Relaxed point defects in Ge3Si13 (P1)

Each is one defect in a periodic cell, named by the atoms that it adds and removes. Nearby atoms may have rearranged, and its site needn't be the most stable one. Unless it was free, the lattice is the bulk crystal's, which may come from another functional.

One interstitial H atom (Ge12HSi52, charge +1), loosely relaxed in r2SCAN:
65
Lattice="3.3583 -1.1066 -9.6276 5.5954 -10.1928 0.0001 -7.8324 -10.1933 0.0003" pbc="T T T"
H 3.11 -2.367 -9.433
Ge -2.256 -15.268 -9.211
Ge 4.443 -15.282 -9.203
Ge -1.113 -13.109 -9.048
Ge 5.554 -13.101 -9.03
Si 1.112 -17.078 -8.562
Si 2.223 -6.966 -8.551
Si 2.187 -14.998 -8.471
Si 3.322 -4.922 -8.428
Si -1.111 -8.73 -7.99
Si 5.594 -8.727 -7.995
Si -1.11 -16.857 -7.821
Si 0.009 -6.669 -7.814
Si 2.237 -10.562 -7.362
Si -4.459 -10.471 -7.293
Si 2.27 -18.612 -7.21
Si 3.369 -8.511 -7.222
Si -1.111 -12.377 -6.765
Si 5.6 -12.377 -6.743
Si 0.005 -10.308 -6.631
Si 6.707 -10.298 -6.635
Ge 2.226 -14.235 -6.201
Ge 3.342 -4.039 -6.2
Si -3.336 -12.125 -6.052
Si 3.365 -12.129 -6.036
Si -1.113 -16.086 -5.591
Si 0.006 -5.894 -5.584
Si -0.037 -13.989 -5.428
Si 1.084 -3.797 -5.42
Si -3.343 -7.722 -4.968
Si 3.354 -7.735 -5.001
Si -2.223 -5.667 -4.868
Si 4.489 -5.678 -4.874
Si -1.114 -19.743 -4.394
Si 0 -9.556 -4.394
Si 0.012 -17.671 -4.248
Si 1.126 -7.486 -4.248
Si -3.352 -11.392 -3.808
Si 3.348 -11.381 -3.802
Si 4.475 -9.32 -3.673
Si -2.235 -9.321 -3.649
Si -0.013 -13.225 -3.197
Si 1.127 -3.037 -3.185
Si 1.117 -11.151 -3.059
Si -5.586 -11.147 -3.07
Ge -3.364 -15.063 -2.625
Ge -2.254 -4.877 -2.619
Si -2.233 -12.961 -2.462
Si 4.488 -12.967 -2.497
Si 0.037 -16.936 -2.012
Si 1.149 -6.748 -2.012
Si 1.078 -14.834 -1.878
Si 2.208 -4.66 -1.873
Si -2.236 -8.603 -1.41
Si 4.4 -8.573 -1.449
Ge -2.217 -16.705 -1.218
Ge -1.101 -6.521 -1.226
Si -5.479 -10.365 -0.847
Si 1.131 -10.395 -0.828
Si -4.423 -8.28 -0.644
Si 2.22 -8.322 -0.629
Si -2.229 -12.308 -0.206
Si -1.241 -2.393 -0.197
Ge -2.049 -20.035 -0.002
Ge -1.117 -10.197 -0.02

One interstitial H atom (Ge12HSi52, charge -1), relaxed in r2SCAN:
65
Lattice="3.3583 -1.1066 -9.6276 5.5954 -10.1928 0.0001 -7.8324 -10.1933 0.0003" pbc="T T T"
Ge 2.227 -11.311 -9.622
Ge -2.27 -15.293 -9.169
Ge 4.472 -15.276 -9.171
Ge -1.095 -13.168 -8.986
Ge 5.619 -13.108 -9.041
Si 1.114 -17.094 -8.534
Si 2.237 -6.904 -8.54
Si 3.3 -4.82 -8.451
Si 2.21 -15.018 -8.442
Si 5.598 -8.755 -7.979
Si -1.134 -8.718 -7.951
Si -1.114 -16.882 -7.796
Si 0.015 -6.678 -7.788
Si -4.464 -10.567 -7.386
Si 2.232 -10.544 -7.341
Si -3.367 -8.488 -7.204
Si 3.369 -8.481 -7.21
Si -1.123 -12.399 -6.726
Si 5.591 -12.385 -6.744
Si -0.011 -10.316 -6.608
Si 6.729 -10.322 -6.627
Ge 2.224 -14.236 -6.173
Ge 3.34 -4.041 -6.186
Si -3.348 -12.124 -6.022
Si 3.363 -12.122 -6.011
Si -1.125 -16.102 -5.561
Si -0.001 -5.905 -5.564
Si -0.043 -13.998 -5.389
Si 1.069 -3.809 -5.408
Si -3.366 -7.745 -4.966
Si 3.352 -7.747 -4.969
Si -2.236 -5.682 -4.84
Si 4.471 -5.681 -4.847
Si -1.139 -19.763 -4.391
Si -0.021 -9.559 -4.366
Si -0.005 -17.688 -4.21
Si 1.118 -7.49 -4.22
Si -3.38 -11.401 -3.784
Si 3.346 -11.393 -3.767
Si -2.264 -9.329 -3.616
Si 4.467 -9.323 -3.617
Si -0.025 -13.23 -3.16
Si 1.076 -3.054 -3.183
Si -5.624 -11.187 -3.101
Si 1.106 -11.15 -3.029
Ge -3.376 -15.069 -2.592
Ge -2.255 -4.891 -2.581
Si -2.252 -12.959 -2.426
Si 4.461 -12.97 -2.422
Si 0.002 -16.92 -1.973
Si 1.15 -6.754 -1.979
Si 2.189 -4.654 -1.852
Si 1.071 -14.844 -1.844
H -3.68 -10.56 -1.444
Si 4.478 -8.65 -1.357
Si -2.301 -8.63 -1.368
Ge -2.255 -16.724 -1.191
Ge -1.11 -6.551 -1.192
Si -5.23 -10.431 -0.916
Si 1.128 -10.397 -0.791
Si 2.257 -8.339 -0.624
Si -4.473 -8.242 -0.588
Si -2.222 -12.332 -0.159
Si -1.075 -2.088 -0.173
Ge -7.653 -10.222 -0.06

One interstitial H atom (Ge12HSi52, atomic moments summing to 0.3 μB), loosely relaxed in r2SCAN:
65
Lattice="3.3583 -1.1066 -9.6276 5.5954 -10.1928 0.0001 -7.8324 -10.1933 0.0003" pbc="T T T"
Ge 1.355 -21.015 -9.604
Ge -2.255 -15.272 -9.204
Ge 4.434 -15.29 -9.195
Ge -1.122 -13.11 -9.051
Ge 5.567 -13.134 -9.04
Si 1.114 -17.091 -8.562
Si 2.177 -15.009 -8.46
Si 2.232 -6.968 -8.538
Si 3.319 -4.921 -8.431
Si -1.11 -8.738 -7.992
Si 5.598 -8.741 -7.99
Si -1.107 -16.868 -7.821
Si 0.012 -6.678 -7.81
Si 2.243 -10.574 -7.358
Si -4.456 -10.478 -7.285
Si 3.37 -8.523 -7.217
Si -3.328 -8.44 -7.211
Si -1.115 -12.384 -6.759
Si 5.607 -12.388 -6.753
Si 0.006 -10.314 -6.631
Si 6.711 -10.309 -6.627
Ge 2.229 -14.237 -6.192
Ge 3.345 -4.045 -6.206
Si -3.343 -12.126 -6.037
Si 3.376 -12.139 -6.029
Si -1.115 -16.092 -5.591
Si 0.009 -5.901 -5.581
Si -0.037 -13.993 -5.421
Si 1.087 -3.802 -5.42
Si -3.337 -7.721 -4.979
Si 3.361 -7.744 -4.992
Si -2.225 -5.678 -4.865
Si 4.485 -5.679 -4.875
Si -1.119 -19.747 -4.387
Si 0.004 -9.562 -4.391
Si 0.015 -17.675 -4.248
Si 1.13 -7.491 -4.239
Si -3.356 -11.372 -3.798
Si 3.357 -11.393 -3.793
Si -2.231 -9.31 -3.647
Si 4.474 -9.323 -3.648
Si -0.013 -13.227 -3.189
Si 1.114 -3.038 -3.185
Si 1.123 -11.156 -3.054
Si -5.595 -11.149 -3.057
Ge -3.357 -15.026 -2.636
Ge -2.263 -4.892 -2.626
Si 4.47 -13.004 -2.5
Si -2.232 -12.931 -2.457
Si 0.032 -16.943 -2.008
Si 1.162 -6.746 -2.003
Si 1.074 -14.845 -1.872
Si 2.213 -4.648 -1.874
Si -2.225 -8.595 -1.406
Si 4.423 -8.533 -1.438
Ge -2.226 -16.671 -1.236
Ge -1.091 -6.517 -1.221
Si -5.49 -10.353 -0.837
Si 1.148 -10.404 -0.819
Si -4.419 -8.292 -0.645
Si 2.234 -8.327 -0.628
Si -2.229 -12.308 -0.192
Si -1.237 -2.438 -0.217
Ge -1.107 -10.198 -0.022
H -0.391 -1.154 -0.029

Al in place of one Si atom (AlGe24Si103, charge -1), relaxed in r2SCAN:
128
Lattice="-4.4768 -9.0865 9.6278 10.0695 1.1071 9.6274 -2.2397 11.2997 9.6274" pbc="T T T"
Si -0.006 0.757 2.286
Si 1.125 -0.823 3.617
Si 1.122 3.554 4.656
Si -1.108 3.797 5.417
Si 1.12 -0.091 5.857
Si 2.239 1.973 6.008
Si -2.24 -1.932 6.458
Si -1.113 0.14 6.591
Si 5.592 0.134 6.603
Si 2.238 -1.67 7.207
Si -1.085 4.534 7.649
Si -2.203 -5.661 7.655
Si -1.16 -3.559 7.784
Si -0.031 6.631 7.775
Si 2.19 2.68 8.256
Ge 3.357 4.748 8.437
Si -1.12 0.893 8.824
Si 5.614 0.875 8.845
Si 6.7 2.943 9.016
Si -0.008 2.953 9.024
Si 2.244 -1.015 9.461
Ge 3.358 1.098 9.633
Ge 10.068 1.106 9.629
Ge -1.142 -2.866 10.077
Ge -0.019 7.323 10.067
Ge -0.006 -0.703 10.217
Ge 6.715 -0.73 10.233
Si 2.229 -4.686 10.722
Si 3.355 5.513 10.714
Si -3.408 -2.607 10.81
Si 3.31 -2.606 10.819
Si -2.281 7.585 10.809
Si -1.12 -6.531 11.282
Si 0 3.663 11.287
Si 6.71 3.672 11.278
Si 0.004 -4.464 11.464
Si 1.131 5.729 11.454
Si -3.365 1.862 11.912
Si 3.355 1.86 11.916
Si -3.35 -6.266 12.041
Si -2.229 3.924 12.046
Si 4.482 3.926 12.043
Si -0.013 0.024 12.499
Si 6.708 0.022 12.516
Si 1.109 10.212 12.506
Si 7.825 2.095 12.644
Si 1.117 2.09 12.651
Ge -3.375 -1.831 13.078
Ge 3.339 -1.834 13.087
Ge -2.259 8.364 13.076
Ge 4.446 8.37 13.084
Si -2.237 0.285 13.248
Si 4.48 0.279 13.249
Si 0.002 -3.692 13.696
Si 6.72 -3.701 13.668
Si 1.116 6.512 13.683
Si 7.839 6.492 13.706
Si 1.062 -1.575 13.841
Si 7.785 -1.593 13.853
Si 2.186 8.612 13.859
Si 3.349 -5.52 14.29
Si -2.243 4.662 14.287
Si 4.473 4.662 14.284
Si -2.23 -3.469 14.412
Si 4.507 -3.471 14.409
Si -1.115 6.724 14.41
Si 5.6 6.724 14.407
Si -0.008 -7.368 14.874
Si 7.823 2.838 14.886
Si 1.115 2.857 14.885
Si 1.109 -5.305 15.036
Si -4.474 4.913 15.039
Si 2.238 4.924 15.025
Si -2.266 1.022 15.488
Si 4.467 1.004 15.491
Si -1.124 3.082 15.636
Si 5.584 3.074 15.635
Si 1.074 -0.789 16.05
Si -5.611 -0.834 16.089
Si 2.216 9.359 16.092
Si -4.494 1.253 16.226
Si 2.223 1.257 16.21
Ge 4.492 -2.671 16.647
Ge -2.238 -2.668 16.666
Ge -1.135 7.524 16.665
Ge 5.582 7.52 16.66
Si 5.615 -0.577 16.819
Si -1.125 -0.545 16.811
Si 6.714 9.627 16.83
Si 1.117 -4.603 17.271
Si 2.261 5.646 17.271
Al 2.19 -2.453 17.401
Si 3.316 7.738 17.407
Si 4.438 -6.387 17.882
Si -1.142 3.788 17.883
Si 5.561 3.792 17.878
Ge 5.615 -4.308 18.054
Ge 0.007 5.877 18.067
Ge 6.728 5.872 18.057
Si -4.465 1.999 18.464
Si 2.258 1.986 18.457
Si -3.345 4.064 18.643
Si 3.353 4.062 18.641
Si -1.099 0.084 19.077
Si 5.592 0.083 19.077
Si 6.723 10.284 19.085
Ge 0.01 2.2 19.258
Ge 6.702 2.196 19.258
Ge 2.218 -1.76 19.731
Ge 3.332 8.418 19.703
Ge -3.346 0.389 19.848
Ge 3.353 0.389 19.879
Si 5.578 -3.579 20.343
Si 6.711 6.609 20.336
Si -0.034 -1.494 20.456
Si 3.351 4.763 20.909
Si 3.358 -3.345 21.107
Si 4.489 6.82 21.074
Si -0.005 2.969 21.539
Si 1.125 5.033 21.68
Si 3.354 1.14 22.152
Si -2.245 3.186 22.269
Si 4.472 3.203 22.288
Si 1.122 1.393 22.878
Si 4.428 -0.485 23.483
Si 4.454 3.956 24.522
Si 1.111 2.122 25.118
Si 2.22 4.197 25.267

Al in place of one Si atom (AlGe24Si103, atomic moments summing to 0.5 μB), relaxed in r2SCAN:
128
Lattice="-4.4768 -9.0865 9.6278 10.0695 1.1071 9.6274 -2.2397 11.2997 9.6274" pbc="T T T"
Si -0.004 0.758 2.284
Si 1.129 -0.82 3.61
Si 1.122 3.557 4.654
Si -1.107 3.799 5.412
Si 1.122 -0.089 5.854
Si 2.242 1.979 6.002
Si -2.235 -1.931 6.454
Si -1.109 0.144 6.585
Si 5.596 0.139 6.596
Si 2.243 -1.665 7.199
Si -1.086 4.538 7.649
Si -2.201 -5.66 7.653
Si -1.157 -3.556 7.778
Si -0.03 6.635 7.77
Si 2.188 2.679 8.254
Ge 3.354 4.755 8.433
Si -1.119 0.893 8.821
Si 5.613 0.875 8.842
Si 6.706 2.944 9.015
Si -0.007 2.957 9.02
Si 2.246 -1.014 9.459
Ge 3.36 1.102 9.627
Ge -1.14 -2.864 10.076
Ge -0.017 7.327 10.068
Ge -0.003 -0.701 10.209
Ge 6.718 -0.726 10.226
Si 2.229 -4.683 10.722
Si 3.349 5.511 10.717
Si -3.404 -2.606 10.803
Si 3.313 -2.604 10.813
Si -2.278 7.588 10.8
Si -1.12 -6.528 11.282
Si -0.002 3.665 11.286
Si 6.709 3.667 11.281
Si 0.006 -4.461 11.459
Si 1.128 5.732 11.451
Si -3.365 1.863 11.91
Si 3.354 1.861 11.914
Si -3.348 -6.265 12.037
Si -2.229 3.926 12.041
Si 4.482 3.927 12.04
Si -0.012 0.027 12.496
Si 6.71 0.023 12.514
Si 1.112 10.218 12.507
Si 1.119 2.093 12.644
Si 7.829 2.095 12.641
Ge -3.373 -1.828 13.076
Ge 3.34 -1.83 13.088
Ge -2.256 8.366 13.073
Ge 4.45 8.37 13.086
Si -2.235 0.288 13.241
Si 4.484 0.282 13.242
Si 0.002 -3.686 13.695
Si 6.721 -3.698 13.669
Si 1.115 6.515 13.683
Si 7.839 6.494 13.707
Si 1.064 -1.571 13.832
Si 7.79 -1.591 13.845
Si 2.189 8.614 13.851
Si 3.351 -5.515 14.291
Si -2.243 4.665 14.285
Si 4.472 4.662 14.285
Si -2.23 -3.466 14.406
Si 4.509 -3.465 14.403
Si -1.114 6.728 14.404
Si 5.601 6.723 14.402
Si -0.005 -7.359 14.878
Si 7.824 2.839 14.885
Si 1.115 2.861 14.881
Si 1.116 -5.29 15.034
Si -4.473 4.914 15.032
Si 2.238 4.927 15.021
Si -2.265 1.025 15.484
Si 4.469 1.006 15.488
Si -1.122 3.085 15.63
Si 5.588 3.077 15.63
Si 1.074 -0.783 16.048
Si -5.609 -0.832 16.086
Si 2.221 9.363 16.09
Si -4.491 1.255 16.219
Si 2.226 1.263 16.202
Ge -2.239 -2.664 16.664
Ge 4.494 -2.669 16.651
Ge -1.133 7.527 16.665
Ge 5.583 7.522 16.661
Si 5.621 -0.572 16.809
Si -1.125 -0.541 16.803
Si 6.716 9.63 16.82
Si 1.112 -4.603 17.283
Si 2.261 5.649 17.27
Al 2.194 -2.444 17.39
Si 3.317 7.742 17.402
Si 4.439 -6.388 17.88
Si -1.142 3.792 17.88
Si 5.561 3.793 17.877
Ge 5.619 -4.308 18.049
Ge 0.009 5.881 18.062
Ge 6.728 5.875 18.053
Si -4.464 2.002 18.46
Si 2.257 1.99 18.453
Si -3.344 4.067 18.639
Si 3.355 4.067 18.636
Si -1.099 0.089 19.075
Si 5.595 0.081 19.074
Si 6.724 10.286 19.081
Ge -6.715 2.214 19.251
Ge 0.012 2.205 19.252
Ge 6.705 2.2 19.253
Ge 2.215 -1.765 19.742
Ge 3.334 8.421 19.702
Ge -3.344 0.395 19.842
Ge 3.357 0.388 19.859
Si 5.581 -3.579 20.342
Si 6.71 6.612 20.337
Si -0.038 -1.494 20.446
Si 3.352 4.766 20.908
Si 3.362 -3.351 21.102
Si 4.49 6.824 21.07
Si -0.004 2.973 21.537
Si 1.128 5.037 21.676
Si 3.351 1.134 22.147
Si -2.24 3.195 22.266
Si 4.472 3.201 22.278
Si 1.123 1.394 22.869
Si 4.431 -0.485 23.474
Si 4.455 3.955 24.518
Si 1.113 2.124 25.114
Si 2.224 4.199 25.26

B in place of one Si atom (BGe24Si103, charge -1), relaxed in r2SCAN:
128
Lattice="-4.4768 -9.0865 9.6278 10.0695 1.1071 9.6274 -2.2397 11.2997 9.6274" pbc="T T T"
Si -0.01 0.758 2.289
Si 1.126 -0.827 3.613
Si 1.098 3.543 4.667
Si -1.151 3.773 5.409
Si 1.105 -0.098 5.857
Si 2.234 1.966 6.016
Si -2.326 -1.912 6.454
Si -1.134 0.131 6.592
Si 5.589 0.132 6.608
Si 2.238 -1.667 7.203
Si -2.214 -5.643 7.645
Si -1.092 4.539 7.637
Si -1.196 -3.531 7.769
Si -0.03 6.636 7.772
Si 2.214 2.681 8.269
Ge 3.362 4.774 8.43
Si -1.116 0.896 8.828
Si 5.604 0.895 8.844
Si 0 2.962 9.014
Si 6.71 2.968 9.019
Si 2.251 -1.011 9.461
Ge 3.365 1.099 9.677
Ge -1.149 -2.863 10.069
Ge -0.022 7.326 10.065
Ge 0 -0.704 10.228
Ge 6.695 -0.697 10.267
Si 2.236 -4.669 10.73
Si 3.349 5.506 10.715
Si -3.424 -2.588 10.768
Si 3.317 -2.578 10.844
Si -2.29 7.583 10.798
Si -1.12 -6.527 11.284
Si 0 3.658 11.285
Si 6.703 3.662 11.292
Si 0.004 -4.459 11.454
Si 1.122 5.728 11.454
Si -3.362 1.86 11.908
Si -3.35 -6.268 12.047
Si 3.378 1.837 11.984
Si -2.229 3.924 12.042
Si 4.471 3.922 12.056
Si 0.001 0.025 12.521
Si 1.116 10.213 12.512
Si 6.65 0.043 12.569
Si 1.127 2.095 12.659
Si 7.824 2.086 12.662
Ge -3.384 -1.822 13.051
Ge 3.37 -1.766 13.112
Ge 4.462 8.337 13.081
Ge -2.263 8.358 13.07
Si -2.23 0.286 13.247
Si 4.479 0.371 13.506
Si -0.007 -3.693 13.687
Si 6.716 -3.689 13.689
Si 1.118 6.492 13.69
Si 7.827 6.492 13.689
Si 2.193 8.595 13.849
Si 1.082 -1.594 13.858
Si 7.783 -1.578 13.852
Si 3.355 -5.526 14.283
Si -2.221 4.65 14.288
Si 4.484 4.594 14.318
Si -2.248 -3.473 14.392
Si 4.479 -3.461 14.411
Si -1.115 6.723 14.406
Si 5.596 6.68 14.42
Si -0.005 -7.362 14.886
Si 1.168 2.794 14.915
Si 7.75 2.812 14.908
Si 1.119 -5.287 15.034
Si -4.463 4.907 15.034
Si 2.244 4.896 15.028
Si -2.236 1.013 15.491
B 4.468 1.009 15.489
Si 5.457 2.841 15.619
Si -1.086 3.067 15.642
Si -5.615 -0.833 16.09
Si 1.164 -0.789 16.076
Si 2.489 1.213 16.142
Si 2.219 9.351 16.086
Si -4.475 1.243 16.228
Ge -2.235 -2.655 16.643
Ge 4.479 -2.593 16.643
Si 5.468 -0.38 16.671
Ge -1.157 7.538 16.656
Ge 5.582 7.516 16.66
Si -1.075 -0.553 16.817
Si 6.706 9.628 16.839
Si 1.143 -4.54 17.272
Si 2.258 5.645 17.268
Si 2.205 -2.448 17.39
Si 3.316 7.738 17.412
Si 5.544 3.75 17.818
Si 4.44 -6.373 17.874
Si -1.146 3.8 17.881
Ge 5.597 -4.275 18.046
Ge 6.711 5.843 18.04
Ge 0.001 5.897 18.067
Si 2.285 1.982 18.392
Si -4.465 2.007 18.46
Si -3.356 4.077 18.641
Si 3.361 4.063 18.638
Si 5.586 0.097 18.998
Si -1.104 0.095 19.074
Si 6.705 10.3 19.097
Ge 0.031 2.2 19.225
Ge 5.591 -7.97 19.257
Ge 6.696 2.206 19.251
Ge 2.22 -1.758 19.688
Ge 3.329 8.438 19.705
Ge -3.352 0.398 19.848
Ge 3.366 0.406 19.843
Si 5.586 -3.574 20.341
Si 6.698 6.6 20.327
Si -0.044 -1.5 20.431
Si 3.354 4.769 20.905
Si 3.359 -3.359 21.081
Si 4.479 6.835 21.084
Si 0.007 2.956 21.521
Si 1.127 5.028 21.673
Si 3.349 1.126 22.138
Si -2.232 3.193 22.266
Si 4.472 3.197 22.279
Si 1.123 1.376 22.875
Si 4.423 -0.486 23.48
Si 4.465 3.946 24.519
Si 1.107 2.116 25.115
Si 2.225 4.189 25.264

In in place of one Ge atom (Ge11InSi52, charge -1), relaxed in r2SCAN:
64
Lattice="3.3583 -1.1066 -9.6276 5.5954 -10.1928 0.0001 -7.8324 -10.1933 0.0003" pbc="T T T"
Ge 2.255 -11.306 -9.606
Ge 3.351 -1.146 -9.62
Ge -2.286 -15.279 -9.165
Ge 4.454 -15.275 -9.185
Ge -1.11 -13.129 -9.039
Ge 5.603 -13.118 -9.034
Si 1.144 -17.126 -8.542
Si 2.19 -15.018 -8.456
Si 2.23 -6.907 -8.533
Si 3.291 -4.813 -8.44
Si -1.122 -8.75 -7.972
Si 5.598 -8.746 -7.976
Si -1.082 -16.882 -7.829
Si 0.004 -6.681 -7.798
Si -4.474 -10.556 -7.339
Si 2.236 -10.545 -7.344
Si -3.344 -8.487 -7.188
Si 3.361 -8.498 -7.218
Si -1.124 -12.392 -6.745
Si 5.594 -12.391 -6.738
Si -0.003 -10.318 -6.607
Si 6.715 -10.319 -6.608
Ge 2.221 -14.228 -6.187
Ge 3.328 -4.044 -6.191
Si -3.351 -12.13 -6.005
Si 3.365 -12.117 -6.018
Si -1.114 -16.112 -5.609
Si -0.002 -5.903 -5.564
Si -0.047 -14 -5.404
Si 1.074 -3.803 -5.388
Si -3.354 -7.727 -4.96
Si 3.361 -7.749 -5
Si 4.49 -5.716 -4.956
Si -2.236 -5.668 -4.85
Si -1.114 -19.758 -4.366
Si -0.011 -9.554 -4.366
Si 0.005 -17.679 -4.227
Si 1.131 -7.485 -4.22
Si -3.347 -11.363 -3.771
Si 3.352 -11.364 -3.785
Si -2.249 -9.296 -3.621
Si 4.484 -9.306 -3.624
Si 0 -13.211 -3.173
Si 1.061 -3.038 -3.155
Si -5.596 -11.169 -3.031
Si 1.131 -11.145 -3.043
In -3.373 -15.066 -2.599
Ge -2.257 -4.878 -2.591
Si -2.183 -12.867 -2.428
Si 4.446 -12.943 -2.448
Si 0.044 -16.978 -1.973
Si 1.111 -6.755 -1.969
Si 1.067 -14.858 -1.857
Si 2.088 -4.649 -1.818
Si -2.269 -8.638 -1.361
Si 4.47 -8.633 -1.36
Ge -2.175 -16.792 -1.152
Ge -1.136 -6.551 -1.187
Si -5.586 -10.415 -0.794
Si 1.145 -10.4 -0.798
Si -4.463 -8.355 -0.613
Si 2.251 -8.328 -0.62
Si -2.209 -12.297 -0.172
Si -1.115 -2.145 -0.183

In in place of one Ge atom (Ge11InSi52, atomic moments summing to 0.5 μB), relaxed in r2SCAN:
64
Lattice="3.3583 -1.1066 -9.6276 5.5954 -10.1928 0.0001 -7.8324 -10.1933 0.0003" pbc="T T T"
Ge -2.258 -15.267 -9.193
Ge 4.439 -15.297 -9.178
Ge -1.072 -13.127 -9.05
Ge 5.568 -13.128 -9.032
Si 1.095 -17.105 -8.547
Si 2.231 -6.934 -8.547
Si 2.195 -15.032 -8.444
Si 3.31 -4.852 -8.446
Si -1.124 -8.756 -7.985
Si 5.586 -8.745 -7.98
Si -1.126 -16.87 -7.809
Si 0.011 -6.688 -7.81
Si 2.232 -10.559 -7.35
Si -4.502 -10.533 -7.2
Si -3.354 -8.48 -7.221
Si 3.358 -8.498 -7.234
Si -1.116 -12.391 -6.763
Si 5.585 -12.388 -6.735
Si -0.001 -10.32 -6.619
Si 6.688 -10.302 -6.578
Ge 2.217 -14.237 -6.184
Ge 3.341 -4.04 -6.186
Si -3.326 -12.132 -6.001
Si 3.359 -12.125 -6.016
Si -1.125 -16.094 -5.577
Si -0.001 -5.905 -5.575
Si -0.047 -13.995 -5.413
Si 1.077 -3.801 -5.407
Si -3.36 -7.74 -4.968
Si 3.347 -7.736 -5.009
Si 3.362 -15.866 -4.867
Si 4.476 -5.675 -4.859
Si 0.001 -9.559 -4.379
Si -1.149 -19.747 -4.339
Si -0.002 -17.678 -4.231
Si 1.126 -7.484 -4.232
Si -3.334 -11.398 -3.774
Si 3.348 -11.375 -3.772
Si -2.233 -9.315 -3.635
Si 4.442 -9.284 -3.639
Si -0.019 -13.229 -3.178
Si 1.111 -3.032 -3.17
Si -5.563 -11.154 -3.059
Si 1.114 -11.154 -3.038
Ge -3.363 -15.04 -2.611
Ge -2.271 -4.872 -2.605
Si 4.477 -12.952 -2.447
Si -2.225 -12.947 -2.427
Si 0.015 -16.953 -1.982
Si 1.127 -6.731 -1.994
Si 1.064 -14.846 -1.862
Si 2.206 -4.65 -1.863
Si -2.246 -8.592 -1.387
Si 4.371 -8.536 -1.435
Ge -2.251 -16.692 -1.223
Ge -1.113 -6.5 -1.222
Si -5.47 -10.42 -0.838
Si 1.137 -10.393 -0.804
Si -4.442 -8.328 -0.64
Si 2.207 -8.298 -0.634
Si -2.198 -12.337 -0.163
Si -1.183 -2.248 -0.159
In -2.226 -20.373 -0.011
Ge -1.115 -10.201 -0.011

In in place of one Ge atom (Ge23InSi104, charge +1), relaxed in r2SCAN:
128
Lattice="-4.4768 -9.0865 9.6278 10.0695 1.1071 9.6274 -2.2397 11.2997 9.6274" pbc="T T T"
Si -0.009 0.751 2.291
Si 1.13 -0.824 3.616
Si 1.117 3.549 4.658
Si -1.114 3.804 5.394
Si 1.113 -0.094 5.866
Si 2.239 1.971 6
Si -2.253 -1.926 6.464
Si 5.604 0.138 6.586
Si -1.135 0.164 6.554
Si 2.284 -1.669 7.166
Si -2.205 -5.648 7.647
Si -1.09 4.573 7.629
Si -1.155 -3.543 7.776
Si -0.042 6.66 7.764
Si 2.201 2.678 8.25
Ge 3.36 4.768 8.428
Si 5.635 0.905 8.823
Si -1.17 0.984 8.755
Si -0.008 2.999 8.981
Si 6.731 2.978 8.997
Si 2.367 -1.04 9.419
Ge -4.474 -9.083 9.627
Ge 3.398 1.107 9.606
Ge -1.207 -2.969 10.101
Ge -0.023 7.329 10.071
In 0.014 -0.69 10.201
Ge 6.72 -0.712 10.219
Si 2.224 -4.681 10.719
Si 3.343 5.502 10.718
Si -3.432 -2.632 10.807
Si 3.355 -2.62 10.795
Si -2.281 7.59 10.805
Si -1.12 -6.56 11.298
Si 0 3.649 11.272
Si 6.691 3.657 11.265
Si 1.12 5.721 11.446
Si -0.002 -4.495 11.461
Si 3.346 1.842 11.905
Si -3.355 1.863 11.906
Si -3.348 -6.272 12.039
Si -2.215 3.921 12.038
Si 4.473 3.914 12.034
Si 6.709 0.022 12.517
Si 1.117 10.204 12.52
Si 1.119 2.083 12.644
Si 7.821 2.099 12.619
Si -0.026 0.033 12.657
Ge -3.38 -1.835 13.083
Ge 3.341 -1.833 13.072
Ge -2.254 8.363 13.085
Ge 4.469 8.359 13.066
Si 4.483 0.279 13.236
Si -2.253 0.29 13.269
Si -0.007 -3.698 13.694
Si 6.717 -3.692 13.687
Si 1.12 6.494 13.685
Si 7.826 6.499 13.692
Si 7.791 -1.589 13.848
Si 2.209 8.587 13.827
Si 1.084 -1.602 13.88
Si 3.352 -5.53 14.283
Si -2.236 4.668 14.283
Si 4.465 4.66 14.28
Si -2.236 -3.474 14.402
Si 4.485 -3.471 14.396
Si -1.106 6.729 14.409
Si 5.599 6.721 14.401
Si -0.004 -7.357 14.889
Si 1.108 2.839 14.896
Si 7.811 2.846 14.856
Si 1.122 -5.282 15.026
Si -4.467 4.914 15.024
Si 2.238 4.909 15.03
Si -2.265 1.019 15.513
Si 4.469 1.013 15.482
Si -1.126 3.083 15.629
Si 5.585 3.085 15.625
Si -5.614 -0.816 16.083
Si 1.115 -0.84 16.12
Si 2.244 9.353 16.057
Si 2.239 1.241 16.218
Si -4.49 1.26 16.231
Ge -2.255 -2.668 16.663
Ge 4.467 -2.672 16.657
Ge -1.133 7.542 16.672
Ge 5.581 7.524 16.661
Si -1.116 -0.565 16.821
Si 5.595 -0.561 16.819
Si 6.715 9.634 16.819
Si 1.139 -4.545 17.27
Si 2.245 5.658 17.273
Si 2.209 -2.457 17.415
Si 3.32 7.745 17.398
Si 4.452 -6.391 17.872
Si -1.151 3.798 17.88
Si 5.535 3.813 17.872
Ge 5.616 -4.305 18.055
Ge -0.001 5.89 18.056
Ge 6.726 5.882 18.054
Si -4.469 2.006 18.471
Si 2.253 2.007 18.46
Si -3.352 4.075 18.642
Si 3.342 4.089 18.631
Si -1.11 0.091 19.087
Si 5.61 0.093 19.081
Si 6.722 10.287 19.085
Ge 0.004 2.207 19.247
Ge 6.687 2.234 19.232
Ge 2.223 -1.765 19.711
Ge 3.364 8.409 19.71
Ge -3.354 0.398 19.849
Ge 3.367 0.397 19.843
Si 6.721 6.608 20.348
Si 5.553 -3.602 20.352
Si -0.04 -1.507 20.421
Si 3.352 4.771 20.911
Si 3.345 -3.37 21.091
Si 4.507 6.822 21.079
Si -0.004 2.967 21.537
Si 1.124 5.035 21.663
Si 3.355 1.129 22.141
Si -2.236 3.178 22.278
Si 4.482 3.197 22.263
Si 1.131 1.39 22.859
Si 4.428 -0.484 23.474
Si 4.469 3.952 24.511
Si 1.116 2.122 25.107
Si 2.239 4.194 25.25
